Relaxed structures from a DFT study of Ru(acac)(CO) adsorbed on Ru/Si-terminated CsCl-type RuSi(110)

They can include metastable forms and reference structures, such as a clean host or a free molecule. Learned potentials proposed many of the starting structures, and made any amorphous part.

A slab (C6H7O3Ru57Si56), relaxed in rev-vdW-DF2 with the first 56 atoms held:
129
Lattice="14.3579 0 0 -4.786 11.8446 0 0 0 25" pbc="T T F"
Si 3.59 0 6
Si 10.768 0 6
Ru 1.196 0.846 6
Ru 8.375 0.846 6
Si 5.982 1.692 6
Si 13.161 1.692 6
Ru 3.59 2.538 6
Ru 10.768 2.538 6
Si 1.196 3.384 6
Si 8.375 3.384 6
Ru -1.196 4.23 6
Ru 5.982 4.23 6
Si 3.59 5.076 6
Si 10.768 5.076 6
Ru 1.196 5.922 6
Ru 8.375 5.922 6
Si -1.196 6.768 6
Si 5.982 6.768 6
Ru 3.59 7.614 6
Ru 10.768 7.614 6
Si 1.197 8.46 6
Si 8.375 8.46 6
Ru -1.196 9.306 6
Ru 5.982 9.306 6
Si -3.59 10.152 6
Si 3.59 10.152 6
Ru 1.197 10.999 6
Ru 8.375 10.999 6
Si 0 0 8.072
Si 7.179 0 8.072
Ru 4.786 0.846 8.072
Ru 11.965 0.846 8.072
Si 2.393 1.692 8.072
Si 9.572 1.692 8.072
Ru 0 2.538 8.072
Ru 7.179 2.538 8.072
Si 4.786 3.384 8.072
Si 11.965 3.384 8.072
Ru 2.393 4.23 8.072
Ru 9.572 4.23 8.072
Si 0 5.076 8.072
Si 7.179 5.076 8.072
Ru -2.393 5.922 8.072
Ru 4.786 5.922 8.072
Si 2.393 6.768 8.072
Si 9.572 6.768 8.072
Ru 0 7.614 8.072
Ru 7.179 7.614 8.072
Si -2.393 8.46 8.072
Si 4.786 8.46 8.072
Ru 2.393 9.306 8.072
Ru 9.572 9.306 8.072
Si 0 10.152 8.072
Si 7.179 10.152 8.072
Ru -2.393 10.999 8.072
Ru 4.786 10.999 8.072
Ru 1.183 0.899 10.118
Ru 8.388 0.856 10.075
Ru 3.59 2.536 10.082
Ru 10.772 2.555 10.08
Ru -1.156 4.193 10.109
Ru 5.986 4.235 10.079
Ru 1.199 5.929 10.087
Ru 8.381 5.93 10.088
Ru 3.603 7.625 10.082
Ru 10.755 7.64 10.095
Ru -1.188 9.3 10.073
Ru 6.012 9.333 10.091
Ru 1.203 11.006 10.085
Ru 8.438 10.984 10.114
Si 3.61 0.004 10.171
Si 5.984 1.695 10.181
Si 13.149 1.691 10.22
Si 1.199 3.395 10.221
Si 8.371 3.388 10.18
Si 3.59 5.079 10.173
Si 10.759 5.074 10.176
Si -1.198 6.77 10.175
Si 5.971 6.764 10.181
Si 1.191 8.458 10.184
Si 8.359 8.454 10.22
Si -3.566 10.147 10.183
Si 3.578 10.142 10.179
Si 5.963 11.827 10.172
Ru 11.888 0.816 12.087
Ru 4.8 0.857 12.127
Ru 7.171 2.536 12.116
Ru 2.419 4.248 12.121
Ru 9.553 4.226 12.126
Ru -2.383 5.905 12.096
Ru 4.762 5.906 12.122
Ru -0.017 7.616 12.126
Ru 7.121 7.595 12.12
Ru 2.37 9.28 12.122
Ru -2.354 11.01 12.085
Ru 4.716 10.982 12.114
Si 0.047 0.017 12.174
Si 2.432 1.715 12.221
Si 11.924 3.382 12.193
Ru 9.623 9.194 12.227
Si 9.544 1.674 12.252
Ru -0.028 2.542 12.263
Si 4.8 3.386 12.318
Si 0.021 5.108 12.266
Si 7.149 5.054 12.311
Si 9.567 6.718 12.252
Si 2.39 6.776 12.333
Si -2.379 8.444 12.267
Si 4.742 8.429 12.308
Si 0.021 10.162 12.312
Si 2.357 11.833 12.31
Si 7.032 10.09 12.463
Ru 8.545 11.116 14.036
C 9.36 9.316 14.275
C -0.019 2.313 14.649
O 12.403 0.917 14.899
H 0.306 3.33 14.891
C 12.956 2.06 14.987
C 0.926 1.298 15.112
O 0.673 0.068 15.169
H 2.562 2.717 15.222
H 12.457 4.15 15.246
O 9.574 8.695 15.257
H 11.064 3.013 15.354
H 3.014 0.998 15.519
C 12.128 3.158 15.586
C 2.244 1.766 15.67
H 12.249 3.117 16.682
H 2.121 1.922 16.755

A slab (C6H7O3Ru57Si56), relaxed in rev-vdW-DF2 with the first 56 atoms held:
129
Lattice="14.3579 0 0 -4.786 11.8446 0 0 0 25" pbc="T T F"
Si 3.59 0 6
Si 10.768 0 6
Ru 1.196 0.846 6
Ru 8.375 0.846 6
Si 5.982 1.692 6
Si 13.161 1.692 6
Ru 3.59 2.538 6
Ru 10.768 2.538 6
Si 1.196 3.384 6
Si 8.375 3.384 6
Ru -1.196 4.23 6
Ru 5.982 4.23 6
Si 3.59 5.076 6
Si 10.768 5.076 6
Ru 1.196 5.922 6
Ru 8.375 5.922 6
Si -1.196 6.768 6
Si 5.982 6.768 6
Ru 3.59 7.614 6
Ru 10.768 7.614 6
Si 1.197 8.46 6
Si 8.375 8.46 6
Ru -1.196 9.306 6
Ru 5.982 9.306 6
Si -3.59 10.152 6
Si 3.59 10.152 6
Ru 1.197 10.999 6
Ru 8.375 10.999 6
Si 0 0 8.072
Si 7.179 0 8.072
Ru 4.786 0.846 8.072
Ru 11.965 0.846 8.072
Si 2.393 1.692 8.072
Si 9.572 1.692 8.072
Ru 0 2.538 8.072
Ru 7.179 2.538 8.072
Si 4.786 3.384 8.072
Si 11.965 3.384 8.072
Ru 2.393 4.23 8.072
Ru 9.572 4.23 8.072
Si 0 5.076 8.072
Si 7.179 5.076 8.072
Ru -2.393 5.922 8.072
Ru 4.786 5.922 8.072
Si 2.393 6.768 8.072
Si 9.572 6.768 8.072
Ru 0 7.614 8.072
Ru 7.179 7.614 8.072
Si -2.393 8.46 8.072
Si 4.786 8.46 8.072
Ru 2.393 9.306 8.072
Ru 9.572 9.306 8.072
Si 0 10.152 8.072
Si 7.179 10.152 8.072
Ru -2.393 10.999 8.072
Ru 4.786 10.999 8.072
Ru 8.369 0.838 10.085
Ru 1.135 0.86 10.114
Ru 3.561 2.512 10.09
Ru 10.761 2.545 10.073
Ru -1.183 4.205 10.095
Ru 5.969 4.22 10.082
Ru 1.191 5.915 10.089
Ru 8.373 5.915 10.087
Ru 3.586 7.61 10.079
Ru 10.728 7.651 10.109
Ru -1.199 9.29 10.08
Ru 5.982 9.309 10.082
Ru 8.389 10.946 10.118
Ru 1.185 10.99 10.075
Si 3.609 0.018 10.172
Si 5.994 1.702 10.18
Si 13.139 1.698 10.183
Si 1.214 3.39 10.22
Si 8.381 3.387 10.184
Si 3.601 5.08 10.181
Si 10.77 5.075 10.175
Si -1.187 6.77 10.176
Si 5.982 6.766 10.173
Si 1.201 8.457 10.18
Si 8.373 8.45 10.221
Si 3.588 10.15 10.181
Si -3.576 10.154 10.22
Si 5.962 11.841 10.172
Ru 11.926 0.835 12.085
Ru 4.854 0.863 12.115
Ru 7.203 2.564 12.122
Ru 2.451 4.25 12.121
Ru 9.588 4.228 12.126
Ru 4.809 5.939 12.122
Ru 11.954 5.939 12.096
Ru 0.019 7.619 12.126
Ru 7.152 7.597 12.121
Ru 2.401 9.309 12.115
Ru -2.316 11.028 12.088
Ru 4.772 10.988 12.127
Ru -0.05 2.65 12.227
Si -2.353 8.462 12.192
Si 7.14 10.13 12.222
Si 9.525 11.826 12.175
Si 7.214 0.011 12.31
Si 9.551 1.683 12.312
Si 4.831 3.417 12.307
Si 11.951 3.4 12.266
Si 0.005 5.126 12.252
Si 7.182 5.069 12.334
Si 9.55 6.736 12.266
Si 2.423 6.791 12.311
Si 4.771 8.458 12.319
Ru 9.6 9.302 12.263
Si 0.028 10.171 12.253
Si 2.537 1.754 12.463
Ru 1.024 0.728 14.039
C 0.21 2.527 14.277
C 9.588 9.529 14.65
H 9.264 8.512 14.893
O -2.834 10.924 14.899
C -3.388 9.781 14.987
C 8.643 10.545 15.115
H -2.89 7.691 15.245
H 7.007 9.126 15.229
O 8.898 11.774 15.172
O -0.005 3.151 15.258
H -1.496 8.827 15.349
H 6.556 10.846 15.521
C -2.559 8.682 15.584
C 7.326 10.079 15.674
H -2.677 8.724 16.68
H 7.448 9.926 16.76

A slab (C6H7O3Ru57Si56), relaxed in rev-vdW-DF2 with the first 56 atoms held:
129
Lattice="14.3579 0 0 -4.786 11.8446 0 0 0 25" pbc="T T F"
Si 3.59 0 6
Si 10.768 0 6
Ru 1.196 0.846 6
Ru 8.375 0.846 6
Si 5.982 1.692 6
Si 13.161 1.692 6
Ru 3.59 2.538 6
Ru 10.768 2.538 6
Si 1.196 3.384 6
Si 8.375 3.384 6
Ru -1.196 4.23 6
Ru 5.982 4.23 6
Si 3.59 5.076 6
Si 10.768 5.076 6
Ru 1.196 5.922 6
Ru 8.375 5.922 6
Si -1.196 6.768 6
Si 5.982 6.768 6
Ru 3.59 7.614 6
Ru 10.768 7.614 6
Si 1.197 8.46 6
Si 8.375 8.46 6
Ru -1.196 9.306 6
Ru 5.982 9.306 6
Si -3.59 10.152 6
Si 3.59 10.152 6
Ru 1.197 10.999 6
Ru 8.375 10.999 6
Si 0 0 8.072
Si 7.179 0 8.072
Ru 4.786 0.846 8.072
Ru 11.965 0.846 8.072
Si 2.393 1.692 8.072
Si 9.572 1.692 8.072
Ru 0 2.538 8.072
Ru 7.179 2.538 8.072
Si 4.786 3.384 8.072
Si 11.965 3.384 8.072
Ru 2.393 4.23 8.072
Ru 9.572 4.23 8.072
Si 0 5.076 8.072
Si 7.179 5.076 8.072
Ru -2.393 5.922 8.072
Ru 4.786 5.922 8.072
Si 2.393 6.768 8.072
Si 9.572 6.768 8.072
Ru 0 7.614 8.072
Ru 7.179 7.614 8.072
Si -2.393 8.46 8.072
Si 4.786 8.46 8.072
Ru 2.393 9.306 8.072
Ru 9.572 9.306 8.072
Si 0 10.152 8.072
Si 7.179 10.152 8.072
Ru -2.393 10.999 8.072
Ru 4.786 10.999 8.072
Ru 1.209 0.852 10.079
Ru 8.389 0.852 10.085
Ru 3.613 2.527 10.093
Ru 10.77 2.544 10.085
Ru -1.187 4.234 10.082
Ru 5.987 4.239 10.082
Ru 1.211 5.931 10.066
Ru 8.384 5.931 10.082
Ru 3.595 7.624 10.09
Ru 10.79 7.629 10.078
Ru -1.154 9.325 10.103
Ru 5.987 9.308 10.08
Ru 1.214 11.038 10.128
Ru 8.381 11.004 10.082
Si 10.776 0.005 10.175
Si 5.994 1.712 10.186
Si 13.163 1.689 10.18
Si 1.19 3.384 10.177
Si 8.386 3.395 10.181
Si 3.588 5.071 10.176
Si 10.766 5.077 10.182
Si -1.204 6.759 10.175
Si 5.982 6.765 10.181
Si 1.192 8.457 10.206
Si 8.372 8.458 10.182
Si -3.598 10.143 10.175
Si 3.582 10.145 10.203
Si -1.204 11.835 10.22
Ru 11.969 0.857 12.121
Ru -0.012 2.524 12.121
Ru 7.2 2.568 12.105
Ru 2.366 4.232 12.107
Ru 9.578 4.243 12.126
Ru 4.773 5.917 12.119
Ru 11.94 5.91 12.121
Ru -0.036 7.538 12.119
Ru 7.173 7.609 12.121
Ru 2.382 9.264 12.145
Ru 9.553 9.283 12.12
Ru -2.454 10.956 12.116
Ru 4.821 11.008 12.112
Si 7.267 0.072 12.239
Ru 4.7 0.931 12.209
Si 2.34 1.691 12.235
Si 2.372 6.748 12.223
Si 4.79 8.463 12.203
Si 9.602 1.721 12.308
Si 4.77 3.405 12.258
Si 11.96 3.386 12.312
Si -0.051 5.017 12.318
Si 7.184 5.103 12.301
Si 9.565 6.769 12.315
Si -2.431 8.423 12.325
Si 7.208 10.165 12.302
Si 9.533 11.826 12.328
Si -0.152 10.013 12.411
Ru 1.312 11.096 14.028
C 4.665 0.601 14.272
O 2.289 9.422 14.669
H 4.188 7.551 14.92
O 4.051 1.008 15.195
O 7.013 0.317 15.572
C 3.239 9.362 15.565
C 3.741 7.977 15.836
H 2.895 7.325 16.101
C 3.768 10.457 16.24
C 3.259 11.776 16.218
H 9.264 1.673 16.309
H 4.486 7.959 16.639
H 4.605 10.263 16.91
C 8.734 1.008 17.011
H 7.987 1.619 17.535
H 9.46 0.604 17.726

A slab (C6H7O3Ru57Si56), relaxed in rev-vdW-DF2 with the first 56 atoms held:
129
Lattice="14.3579 0 0 -4.786 11.8446 0 0 0 25" pbc="T T F"
Si 3.59 0 6
Si 10.768 0 6
Ru 1.196 0.846 6
Ru 8.375 0.846 6
Si 5.982 1.692 6
Si 13.161 1.692 6
Ru 3.59 2.538 6
Ru 10.768 2.538 6
Si 1.196 3.384 6
Si 8.375 3.384 6
Ru -1.196 4.23 6
Ru 5.982 4.23 6
Si 3.59 5.076 6
Si 10.768 5.076 6
Ru 1.196 5.922 6
Ru 8.375 5.922 6
Si -1.196 6.768 6
Si 5.982 6.768 6
Ru 3.59 7.614 6
Ru 10.768 7.614 6
Si 1.197 8.46 6
Si 8.375 8.46 6
Ru -1.196 9.306 6
Ru 5.982 9.306 6
Si -3.59 10.152 6
Si 3.59 10.152 6
Ru 1.197 10.999 6
Ru 8.375 10.999 6
Si 0 0 8.072
Si 7.179 0 8.072
Ru 4.786 0.846 8.072
Ru 11.965 0.846 8.072
Si 2.393 1.692 8.072
Si 9.572 1.692 8.072
Ru 0 2.538 8.072
Ru 7.179 2.538 8.072
Si 4.786 3.384 8.072
Si 11.965 3.384 8.072
Ru 2.393 4.23 8.072
Ru 9.572 4.23 8.072
Si 0 5.076 8.072
Si 7.179 5.076 8.072
Ru -2.393 5.922 8.072
Ru 4.786 5.922 8.072
Si 2.393 6.768 8.072
Si 9.572 6.768 8.072
Ru 0 7.614 8.072
Ru 7.179 7.614 8.072
Si -2.393 8.46 8.072
Si 4.786 8.46 8.072
Ru 2.393 9.306 8.072
Ru 9.572 9.306 8.072
Si 0 10.152 8.072
Si 7.179 10.152 8.072
Ru -2.393 10.999 8.072
Ru 4.786 10.999 8.072
Ru 1.17 0.82 10.101
Ru 8.371 0.846 10.079
Ru 3.57 2.531 10.079
Ru 10.774 2.514 10.093
Ru -1.204 4.224 10.081
Ru 5.978 4.224 10.081
Ru 1.19 5.921 10.08
Ru 8.374 5.922 10.073
Ru 3.592 7.613 10.084
Ru 10.76 7.621 10.094
Ru -1.204 9.296 10.073
Ru 5.98 9.302 10.085
Ru 1.191 10.995 10.083
Ru 8.346 10.996 10.137
Si 3.598 0.008 10.172
Si 5.986 1.696 10.179
Si 13.172 1.7 10.217
Si 1.208 3.393 10.176
Si 8.376 3.385 10.179
Si 3.592 5.077 10.183
Si 10.771 5.075 10.173
Si -1.189 6.766 10.18
Si 5.976 6.761 10.171
Si 1.197 8.461 10.182
Si 8.386 8.465 10.207
Si 3.58 10.146 10.178
Si -3.588 10.158 10.213
Si 5.963 11.838 10.19
Ru 4.798 0.878 12.117
Ru 7.184 2.537 12.121
Ru 0.055 2.582 12.115
Ru 9.565 4.245 12.109
Ru 2.411 4.251 12.122
Ru -2.387 5.931 12.115
Ru 4.786 5.915 12.123
Ru 0.016 7.616 12.12
Ru 7.151 7.58 12.108
Ru 2.388 9.296 12.123
Ru -2.309 11.01 12.12
Ru 4.744 10.985 12.108
Ru 11.917 0.954 12.206
Si 9.554 1.704 12.246
Si 11.974 3.434 12.241
Si 9.564 6.76 12.198
Si -2.358 8.474 12.212
Ru 9.612 9.292 12.165
Si 2.434 1.726 12.324
Si 4.789 3.391 12.313
Si 7.157 5.044 12.303
Si 0.02 5.115 12.317
Si 2.405 6.773 12.303
Si 4.752 8.429 12.326
Si 7.062 10.074 12.26
Si 0.063 10.181 12.319
Si 2.358 11.836 12.317
Si 0.168 0.101 12.38
Ru 8.251 10.93 14.023
C 12.223 0.875 14.274
O 9.551 9.451 14.586
H 10.643 6.98 14.879
O 12.029 1.596 15.188
C 9.408 8.595 15.565
C 10.561 7.658 15.748
O 7.104 10.485 15.699
H -2.858 8.228 15.788
C 8.302 8.536 16.406
C 7.223 9.447 16.433
H 10.456 7.054 16.657
H 5.197 8.929 16.833
H 8.299 7.744 17.154
C 6.092 9.229 17.401
H 5.851 10.174 17.907
H 6.317 8.452 18.14
